Relaxed crystal structures

Li2B2O4(OH)4 (P21/c), relaxed in r2SCAN+rVV10:
{"group": "P2_1/c", "cell": {"a": 6.954, "b": 7.775, "c": 4.987, "beta": 98.92}, "sites": [["Li", "4e", 0.0971, 0.1744, 0.0623], ["H", "4e", 0.3439, 0.7207, 0.2603], ["H", "4e", 0.3963, 0.1339, 0.4149], ["B", "4e", 0.2004, 0.5332, 0.0287], ["O", "4e", 0.0528, 0.6235, 0.8231], ["O", "4e", 0.1046, -0.0006, 0.7719], ["O", "4e", 0.2557, 0.127, 0.415], ["O", "4e", 0.3565, 0.6537, 0.0985]]}

Li4B2O5 (C2/c), relaxed in r2SCAN+rVV10:
{"group": "C2/c", "cell": {"a": 9.391, "b": 6.99, "c": 6.141, "beta": 108.37}, "sites": [["Li", "8f", 0.1321, 0.2001, 0.2734], ["Li", "8f", 0.1372, 0.4769, 0.9936], ["B", "8f", 0.0922, 0.1466, 0.6472], ["O", "4e", 0, 0.9572, 0.25], ["O", "8f", 0.0288, 0.2957, 0.5098], ["O", "8f", 0.234, 0.0792, 0.6895]]}

Li4B2O5 (Pca21), relaxed in r2SCAN+rVV10:
{"group": "Pca2_1", "cell": {"a": 11.074, "b": 4.736, "c": 8.862}, "sites": [["Li", "4a", 0.307, 1.0878, 0.112], ["Li", "4a", 0.3938, 0.627, 0.198], ["Li", "4a", 0.9062, 0.21, 0.8129], ["Li", "4a", 0.0798, 0.4185, 0.0181], ["B", "4a", -0.0003, -0.1097, 0.035], ["B", "4a", 0.1823, -0.0466, 0.8807], ["O", "4a", 0.0751, 0.7878, -0.0834], ["O", "4a", 0.9781, 0.7094, 0.1515], ["O", "4a", 0.2454, 0.8449, 0.7631], ["O", "4a", 0.9472, 0.1473, 0.0231], ["O", "4a", 0.2054, 0.1863, 0.961]]}

LiBH3 (C2/m), relaxed in r2SCAN+rVV10:
{"group": "C2/m", "cell": {"a": 7.261, "b": 4.248, "c": 4.838, "beta": 107}, "sites": [["Li", "4i", 0.1979, 0, 0.2192], ["B", "4i", 0.0915, 0, 0.6652], ["H", "4i", 0.2577, 0, 0.65], ["H", "8j", 0.0799, 0.2306, 0.8142]]}

LiBH3 (P21/c), relaxed in r2SCAN+rVV10:
{"group": "P2_1/n", "cell": {"a": 4.201, "b": 5.216, "c": 6.657, "beta": 94.31}, "sites": [["Li", "4e", 0.0291, 0.6705, 0.2203], ["B", "4e", -0.0591, 0.1205, 0.0814], ["H", "4e", 0.1286, 0.3051, 0.0877], ["H", "4e", 0.6818, 0.2136, 1.0256], ["H", "4e", 0.9282, 0.0541, 0.2575]]}
